Relaxed surfaces of CaMg2N2 (P-3m1)

Miller indices refer to the conventional cell with roughly a = 3.5 Å, c = 6.1 Å. A slab's termination, or an adsorbate's site, needn't be the most stable one. Unless it was free, the lattice is the bulk crystal's, which may come from another functional.

A (0001) slab (2 Ca, 4 Mg and 4 N atoms), relaxed in RPBE:
10
Lattice="3.5892 0 0 -1.7946 3.1083 0 0 0 25.6637" pbc="T T F"
Mg 0 2.072 7.503
N 1.795 1.036 8.106
Ca 0 0 9.735
N 0 2.072 11.387
Mg 1.795 1.036 11.958
Mg 0 2.072 13.705
N 1.795 1.036 14.277
Ca 0 0 15.929
N 0 2.072 17.557
Mg 1.795 1.036 18.161

A (0001) slab with H added as an adsorbate (6 Ca, 1 H, 12 Mg and 12 N atoms, net moment 0.7 μB), relaxed in RPBE with the first 21 atoms held:
31
Lattice="0 6.2166 0 -5.3838 3.1083 0 0 0 25.6637" pbc="T T F"
Mg -3.589 2.072 6.253
Mg 0 2.072 6.253
Mg -1.795 5.181 6.253
N -1.795 1.036 6.856
N -3.589 4.144 6.856
N 0 4.144 6.856
Ca 0 0 8.485
Ca -1.795 3.108 8.485
Ca -3.589 6.217 8.485
N -3.589 2.072 10.137
N 0 2.072 10.137
N -1.795 5.181 10.137
Mg -1.795 1.036 10.708
Mg -3.589 4.144 10.708
Mg 0 4.144 10.708
Mg -3.589 2.072 12.455
Mg 0 2.072 12.455
Mg -1.795 5.181 12.455
N -1.795 1.036 13.027
N -3.589 4.144 13.027
N 0 4.144 13.027
Ca -1.83 3.129 14.666
Ca -3.553 6.237 14.666
Ca 0 6.175 14.666
N -1.796 5.18 16.205
N -3.59 8.288 16.205
N -0.002 2.071 16.521
Mg -3.441 4.056 17.003
Mg -0.002 4.317 17.003
Mg -1.941 7.168 17.002
H -5.381 5.182 17.569
